Relaxed structures from a DFT study of WF6 adsorbed on hydroxylated bixbyite In2O3(111), with 3.4 bridging OH per nm²

They can include metastable forms and reference structures, such as a clean host or a free molecule. Learned potentials proposed many of the starting structures, and made any amorphous part.

A slab (F6H12In48O78W), relaxed in r2SCAN+rVV10 with the first 49 atoms held:
145
Lattice="14.3236 0 0 -7.1618 12.4046 0 0 0 32" pbc="T T F"
H 4.276 0.312 5.001
H 11.913 3.546 5
H 5.291 8.563 5
H 0.086 6.326 5.257
H -1.729 9.163 5.256
H 1.632 9.319 5.257
O 4.125 0.157 5.938
O 12.12 3.493 5.937
O 5.232 8.755 5.94
O -0.043 6.332 6.211
O 1.694 9.202 6.211
O -1.659 9.272 6.21
O 3.449 5.996 6.622
O -3.696 6.417 6.621
O 0.241 12.394 6.621
O 8.838 3.029 6.812
O 5.363 3.233 6.812
O 7.277 6.14 6.812
O 10.528 0.131 6.859
O 2.008 3.218 6.858
O 8.942 9.053 6.859
In -1.904 5.331 7.169
In 3.492 8.091 7.17
In -1.595 11.385 7.169
In 3.666 1.933 7.328
In 7.031 1.986 7.265
In 10.812 2.209 7.328
In 9.084 5.096 7.264
In 5.364 5.319 7.264
In 7 8.26 7.328
In -0.003 8.269 7.389
In 1.7 5.216 7.525
In -3.497 8.32 7.525
In 1.79 11.269 7.525
In 0.347 2.245 7.673
In -5.394 10.978 7.673
In 5.04 11.583 7.672
O 1.87 0.644 7.817
O 12.826 1.298 7.816
O 6.782 10.46 7.818
O -0.257 4.351 8.133
O 3.517 10.007 8.134
O -3.268 10.448 8.133
O 5.279 0.783 8.196
O 11.002 4.181 8.196
O 5.197 7.437 8.195
O -1.653 7.294 8.305
O 1.667 7.327 8.305
O -0.021 10.185 8.306
O 7.322 2.229 9.329
O 5.439 4.942 9.317
O 8.721 5.212 9.322
O 10.548 1.845 9.539
O 3.478 2.34 9.516
O 7.445 8.211 9.519
O 1.939 4.88 9.679
O -3.907 8.27 9.685
O 1.969 11.645 9.713
O -5.552 11.138 9.836
O 0.271 2.006 9.855
O 5.262 11.654 9.862
In 2.065 0.868 10.155
In 5.421 1.276 10.21
In 12.519 1.332 10.195
In 10.504 4.049 10.203
In 5.554 7.07 10.205
In 6.893 10.175 10.164
In 0.007 4.136 10.299
In 7.145 4.136 10.33
In -3.58 10.328 10.311
In 3.582 10.338 10.331
In 8.766 1.193 10.492
In 3.811 4.212 10.452
In 1.785 6.929 10.456
In 8.898 6.986 10.461
In -2.061 7.387 10.451
In 0.272 10.477 10.467
O -0.298 6.244 10.761
O 1.913 9.032 10.786
O -1.602 9.524 10.768
O 5.181 9.037 10.943
O -1.933 3.36 10.964
O -3.252 12.379 10.95
O 10.847 5.914 11.133
O 3.758 6.402 11.112
O 6.906 0.059 11.156
O 8.867 3.341 11.348
O 5.597 3.042 11.363
O 6.993 6.028 11.361
O 1.653 0.992 12.272
O 7.189 10.477 12.265
O 12.54 0.936 12.447
O 9.155 0.945 12.537
O 0.298 3.964 12.458
O 3.309 4.055 12.451
O 9.034 7.48 12.456
O -3.882 10.181 12.47
O 3.646 10.669 12.563
O 1.478 6.981 12.785
O -1.868 7.604 12.794
O 0.358 10.184 12.789
In -0.345 6.037 12.947
In 2.108 9.083 12.976
In -1.784 9.667 12.954
In -1.595 3.063 13.089
In 5.366 9.354 13.124
In -3.692 12.322 13.124
In -7.128 12.401 13.169
In 3.484 6.032 13.317
In 10.65 6.343 13.324
In 0.114 12.403 13.345
In 8.771 3.014 13.397
In 5.173 3.166 13.434
In 7.261 6.288 13.439
In 1.888 2.922 13.483
In 8.749 9.296 13.468
In 10.75 0.124 13.581
O 3.781 8.089 13.707
O -1.995 5.031 13.767
O -1.807 11.586 13.773
O 6.961 2.107 13.885
O 8.929 5.054 13.894
O 5.459 5.222 13.862
O 3.654 1.82 14.035
O 6.924 8.276 14.005
O 10.794 2.506 14.076
O 0.016 1.975 14.334
O -5.472 11.408 14.341
F 5.861 11.165 14.408
O 2.169 4.78 14.677
O -4.099 8.114 14.676
O 1.769 11.938 14.675
H 10.913 2.652 15.024
H -0.101 1.706 15.261
H -5.632 11.554 15.284
O 11.541 0.385 15.601
H 2.287 4.785 15.632
H -4.176 8.024 15.63
H 1.759 11.679 15.6
F 4.128 10.225 15.67
F 14.082 0.035 16.138
W 5.205 11.555 16.559
F 6.375 10.108 16.79
F 3.887 11.106 17.802
F 12.786 0.154 18.075

A slab (F6H12In48O78W), relaxed in r2SCAN+rVV10 with the first 49 atoms held:
145
Lattice="14.3236 0 0 -7.1618 12.4046 0 0 0 32" pbc="T T F"
H 4.276 0.312 5.001
H 11.913 3.546 5
H 5.291 8.563 5
H 0.086 6.326 5.257
H -1.729 9.163 5.256
H 1.632 9.319 5.257
O 4.125 0.157 5.938
O 12.12 3.493 5.937
O 5.232 8.755 5.94
O -0.043 6.332 6.211
O 1.694 9.202 6.211
O -1.659 9.272 6.21
O 3.449 5.996 6.622
O -3.696 6.417 6.621
O 0.241 12.394 6.621
O 8.838 3.029 6.812
O 5.363 3.233 6.812
O 7.277 6.14 6.812
O 10.528 0.131 6.859
O 2.008 3.218 6.858
O 8.942 9.053 6.859
In -1.904 5.331 7.169
In 3.492 8.091 7.17
In -1.595 11.385 7.169
In 3.666 1.933 7.328
In 7.031 1.986 7.265
In 10.812 2.209 7.328
In 9.084 5.096 7.264
In 5.364 5.319 7.264
In 7 8.26 7.328
In -0.003 8.269 7.389
In 1.7 5.216 7.525
In -3.497 8.32 7.525
In 1.79 11.269 7.525
In 0.347 2.245 7.673
In -5.394 10.978 7.673
In 5.04 11.583 7.672
O 1.87 0.644 7.817
O 12.826 1.298 7.816
O 6.782 10.46 7.818
O -0.257 4.351 8.133
O 3.517 10.007 8.134
O -3.268 10.448 8.133
O 5.279 0.783 8.196
O 11.002 4.181 8.196
O 5.197 7.437 8.195
O -1.653 7.294 8.305
O 1.667 7.327 8.305
O -0.021 10.185 8.306
O 7.329 2.225 9.338
O 5.457 4.937 9.325
O 8.724 5.182 9.339
O 3.48 2.356 9.521
O 7.454 8.209 9.525
O 10.543 1.829 9.558
O 1.945 4.893 9.684
O -3.908 8.266 9.685
O 1.951 11.65 9.712
O 0.303 2.032 9.837
O -5.564 11.141 9.84
O 5.261 11.651 9.841
In 12.555 1.353 10.141
In 2.057 0.874 10.155
In 5.397 1.305 10.19
In 10.497 4.027 10.21
In 5.572 7.07 10.206
In 6.887 10.184 10.167
In 0.011 4.155 10.303
In -3.587 10.328 10.304
In 3.575 10.335 10.316
In 7.162 4.113 10.366
In 8.761 1.175 10.546
In 3.818 4.232 10.459
In 1.79 6.943 10.459
In 8.905 6.972 10.464
In -2.062 7.384 10.455
In 0.262 10.476 10.463
O -0.284 6.264 10.773
O 1.889 9.039 10.79
O -1.611 9.532 10.77
O -1.916 3.397 10.918
O 5.198 9.041 10.94
O -3.27 12.388 10.931
O 6.857 0.067 11.108
O 10.837 5.91 11.132
O 3.766 6.424 11.113
O 5.603 3.037 11.391
O 8.884 3.252 11.395
O 7 6.014 11.373
O 1.644 0.996 12.296
O 12.712 0.96 12.272
O 7.189 10.488 12.304
O 0.288 3.969 12.475
O 3.327 4.091 12.461
O 9.025 7.467 12.466
O -3.916 10.184 12.451
O 3.618 10.698 12.476
O 9.056 0.727 12.659
O 1.492 7.012 12.808
O -1.87 7.616 12.777
O 0.335 10.247 12.809
In -0.329 6.058 12.96
In 2.1 9.119 12.987
In -1.81 9.668 12.957
In -1.649 3.099 13.073
In 5.369 9.424 13.111
In -3.735 12.346 13.087
In -7.137 12.403 13.219
In 7.122 0.028 13.253
In 3.504 6.075 13.32
In 10.659 6.339 13.329
In 10.966 0.225 13.375
In 7.283 6.291 13.45
In 1.897 2.951 13.471
In 8.953 2.961 13.478
In 5.207 3.199 13.459
In 8.749 9.287 13.455
O 3.811 8.137 13.709
O -1.979 5.079 13.78
O -1.897 11.591 13.75
O 7.026 2.152 13.941
O 10.916 2.319 13.891
O 8.957 5.046 13.889
O 5.469 5.254 13.89
O 3.67 1.846 14.025
O 6.921 8.303 14.03
O 0.037 1.956 14.39
O -5.48 11.414 14.394
O 5.5 11.469 14.364
O 2.179 4.803 14.682
O -4.076 8.144 14.664
F 2.336 10.281 14.99
H -0.111 1.972 15.342
H 5.413 11.4 15.323
H -5.401 11.538 15.346
F 10.176 0.075 15.48
O 0.49 12.349 15.499
H 7.694 0.917 15.557
H 2.294 4.813 15.637
H -4.102 8.066 15.622
F 0.401 10.055 16.216
W 1.752 11.306 16.537
F 3.426 10.743 17.13
F 8.977 0.502 17.487
F 1.264 10.755 18.238

A slab (F6H12In48O78W), relaxed in r2SCAN+rVV10 with the first 49 atoms held:
145
Lattice="14.3236 0 0 -7.1618 12.4046 0 0 0 32" pbc="T T F"
H 4.276 0.312 5.001
H 11.913 3.546 5
H 5.291 8.563 5
H 0.086 6.326 5.257
H -1.729 9.163 5.256
H 1.632 9.319 5.257
O 4.125 0.157 5.938
O 12.12 3.493 5.937
O 5.232 8.755 5.94
O -0.043 6.332 6.211
O 1.694 9.202 6.211
O -1.659 9.272 6.21
O 3.449 5.996 6.622
O -3.696 6.417 6.621
O 0.241 12.394 6.621
O 8.838 3.029 6.812
O 5.363 3.233 6.812
O 7.277 6.14 6.812
O 10.528 0.131 6.859
O 2.008 3.218 6.858
O 8.942 9.053 6.859
In -1.904 5.331 7.169
In 3.492 8.091 7.17
In -1.595 11.385 7.169
In 3.666 1.933 7.328
In 7.031 1.986 7.265
In 10.812 2.209 7.328
In 9.084 5.096 7.264
In 5.364 5.319 7.264
In 7 8.26 7.328
In -0.003 8.269 7.389
In 1.7 5.216 7.525
In -3.497 8.32 7.525
In 1.79 11.269 7.525
In 0.347 2.245 7.673
In -5.394 10.978 7.673
In 5.04 11.583 7.672
O 1.87 0.644 7.817
O 12.826 1.298 7.816
O 6.782 10.46 7.818
O -0.257 4.351 8.133
O 3.517 10.007 8.134
O -3.268 10.448 8.133
O 5.279 0.783 8.196
O 11.002 4.181 8.196
O 5.197 7.437 8.195
O -1.653 7.294 8.305
O 1.667 7.327 8.305
O -0.021 10.185 8.306
O 5.466 4.929 9.34
O 8.71 5.166 9.338
O 7.314 2.221 9.372
O 3.504 2.354 9.531
O 7.453 8.201 9.518
O 10.521 1.829 9.575
O 1.945 4.904 9.676
O -3.917 8.259 9.671
O 1.938 11.666 9.72
O 0.303 2.033 9.831
O -5.568 11.139 9.832
O 5.266 11.641 9.823
In 2.062 0.875 10.145
In 12.544 1.34 10.147
In 5.429 1.283 10.229
In 10.498 4.026 10.206
In 5.579 7.064 10.207
In 6.885 10.178 10.154
In 0.012 4.154 10.291
In -3.595 10.321 10.284
In 3.573 10.328 10.286
In 7.163 4.109 10.418
In 3.811 4.239 10.442
In -2.061 7.375 10.437
In 1.787 6.964 10.462
In 8.904 6.965 10.46
In 0.246 10.465 10.454
In 8.741 1.187 10.6
O -0.274 6.262 10.77
O 1.892 9.051 10.801
O -1.632 9.516 10.752
O -1.914 3.388 10.915
O 5.202 9.03 10.934
O -3.26 12.376 10.906
O 10.835 5.915 11.11
O 3.759 6.454 11.113
O 6.889 0.03 11.209
O 8.914 3.302 11.448
O 7.013 6.021 11.384
O 5.624 3.015 11.479
O 12.674 0.912 12.256
O 1.625 0.967 12.263
O 7.182 10.475 12.29
O 3.252 4.143 12.421
O -3.939 10.199 12.423
O 3.636 10.726 12.389
O 0.292 3.962 12.458
O 9.031 7.497 12.455
O 8.959 0.938 12.749
O 1.485 7.04 12.837
O -1.871 7.585 12.754
O 0.272 10.082 12.776
In -1.886 9.624 12.942
In -0.324 6.044 12.951
In 2.127 9.21 13.031
In -1.602 3.047 13.059
In 5.378 9.428 13.087
In -3.7 12.33 13.053
In 7.162 12.39 13.183
In 3.449 6.152 13.315
In -3.639 6.377 13.306
In 10.851 0.157 13.442
In 1.868 2.922 13.434
In 0.177 12.122 13.407
In 9.211 3.076 13.537
In 5.014 3.359 13.477
In 7.294 6.305 13.462
In 8.741 9.305 13.452
O -1.982 5.045 13.739
O -1.853 11.538 13.729
O 5.404 5.388 13.831
O 3.787 8.226 13.782
O 3.639 1.83 13.913
O 9.029 5.132 13.897
O 11.059 2.217 13.984
O 6.923 8.316 14.041
F 7.082 2.864 14.078
O 0.049 1.934 14.372
O -5.495 11.417 14.376
O 5.466 11.453 14.375
O 2.107 11.303 14.523
O -3.997 8.24 14.623
O 2.234 4.751 14.684
H -0.114 1.969 15.321
H 5.52 11.32 15.328
H -5.406 11.547 15.326
O 6.956 0.683 15.376
H 2.01 11.334 15.481
F 8.893 2.31 15.586
H 2.384 4.726 15.634
H -4.028 8.155 15.581
F 5.338 2.88 15.711
W 7.042 2.157 16.311
F 7.382 3.995 16.525
F 5.85 1.715 17.667
F 8.156 1.655 17.714

A slab (F6H12In48O78W), relaxed in r2SCAN+rVV10 with the first 49 atoms held:
145
Lattice="14.3236 0 0 -7.1618 12.4046 0 0 0 32" pbc="T T F"
H 4.276 0.312 5.001
H 11.913 3.546 5
H 5.291 8.563 5
H 0.086 6.326 5.257
H -1.729 9.163 5.256
H 1.632 9.319 5.257
O 4.125 0.157 5.938
O 12.12 3.493 5.937
O 5.232 8.755 5.94
O -0.043 6.332 6.211
O 1.694 9.202 6.211
O -1.659 9.272 6.21
O 3.449 5.996 6.622
O -3.696 6.417 6.621
O 0.241 12.394 6.621
O 8.838 3.029 6.812
O 5.363 3.233 6.812
O 7.277 6.14 6.812
O 10.528 0.131 6.859
O 2.008 3.218 6.858
O 8.942 9.053 6.859
In -1.904 5.331 7.169
In 3.492 8.091 7.17
In -1.595 11.385 7.169
In 3.666 1.933 7.328
In 7.031 1.986 7.265
In 10.812 2.209 7.328
In 9.084 5.096 7.264
In 5.364 5.319 7.264
In 7 8.26 7.328
In -0.003 8.269 7.389
In 1.7 5.216 7.525
In -3.497 8.32 7.525
In 1.79 11.269 7.525
In 0.347 2.245 7.673
In -5.394 10.978 7.673
In 5.04 11.583 7.672
O 1.87 0.644 7.817
O 12.826 1.298 7.816
O 6.782 10.46 7.818
O -0.257 4.351 8.133
O 3.517 10.007 8.134
O -3.268 10.448 8.133
O 5.279 0.783 8.196
O 11.002 4.181 8.196
O 5.197 7.437 8.195
O -1.653 7.294 8.305
O 1.667 7.327 8.305
O -0.021 10.185 8.306
O 7.319 2.256 9.321
O 5.456 4.952 9.324
O 8.723 5.216 9.329
O 10.55 1.842 9.521
O 3.476 2.338 9.509
O 7.443 8.218 9.526
O 1.943 4.884 9.683
O -3.909 8.276 9.686
O 1.962 11.634 9.701
O 0.289 2.021 9.849
O -5.558 11.141 9.839
O 5.244 11.639 9.856
In 6.889 10.191 10.145
In 2.056 0.872 10.164
In 5.412 1.287 10.201
In 12.53 1.345 10.172
In 10.502 4.053 10.207
In 5.56 7.073 10.212
In 0.003 4.143 10.318
In -3.584 10.332 10.308
In 3.561 10.321 10.327
In 7.166 4.135 10.366
In 3.824 4.205 10.434
In 8.759 1.201 10.462
In 1.803 6.928 10.45
In 8.905 6.991 10.466
In -2.051 7.394 10.46
In 0.247 10.505 10.456
O -0.266 6.266 10.796
O 1.889 9.017 10.799
O -1.62 9.528 10.761
O -1.932 3.391 10.941
O -3.27 12.386 10.945
O 5.197 9.049 10.958
O 6.874 0.078 11.118
O 10.848 5.935 11.136
O 3.768 6.393 11.146
O 5.596 3.05 11.362
O 8.89 3.326 11.377
O 6.996 6.037 11.371
O 12.634 0.934 12.309
O 1.65 0.978 12.307
O 7.222 10.524 12.281
O 3.289 3.979 12.415
O 9.148 0.824 12.452
O 0.263 3.954 12.492
O 9.02 7.488 12.469
O -3.885 10.199 12.481
O 3.587 10.568 12.584
O 0.313 10.262 12.724
O 1.555 6.987 12.843
O -1.838 7.628 12.809
In -0.324 6.042 12.975
In 2.011 9.113 12.991
In -1.782 9.696 12.954
In -1.704 3.066 13.104
In 5.442 9.537 13.083
In -3.675 12.337 13.112
In 0.004 0.027 13.216
In 7.319 0.017 13.331
In 3.445 5.896 13.306
In 10.652 6.347 13.334
In 5.229 3.127 13.438
In 7.26 6.29 13.441
In 10.821 0.176 13.505
In 1.869 2.885 13.472
In 8.962 2.952 13.455
F 3.954 8.007 13.546
In 8.764 9.3 13.468
O -2.001 5.068 13.771
O 5.429 5.217 13.847
O -1.798 11.619 13.779
O 7.05 2.126 13.859
O 8.938 5.056 13.877
O 10.89 2.284 14.026
O 6.884 8.323 13.992
O 3.671 1.821 14.052
O 0.015 1.946 14.404
O -5.502 11.403 14.4
O 5.488 11.508 14.376
O 2.137 4.731 14.667
O -4.11 8.13 14.687
O 1.894 12.039 14.698
O 1.89 8.963 15.142
H 5.469 11.236 15.302
H -0.122 1.944 15.358
H -5.428 11.51 15.355
H 2.319 4.794 15.609
H -4.152 8.034 15.642
H 1.859 11.718 15.605
F 4.353 9.492 15.824
F 3.369 7 16.071
W 2.811 8.712 16.621
F 2.394 10.396 17.314
F 1.432 7.964 17.597
F 3.967 8.459 18.098
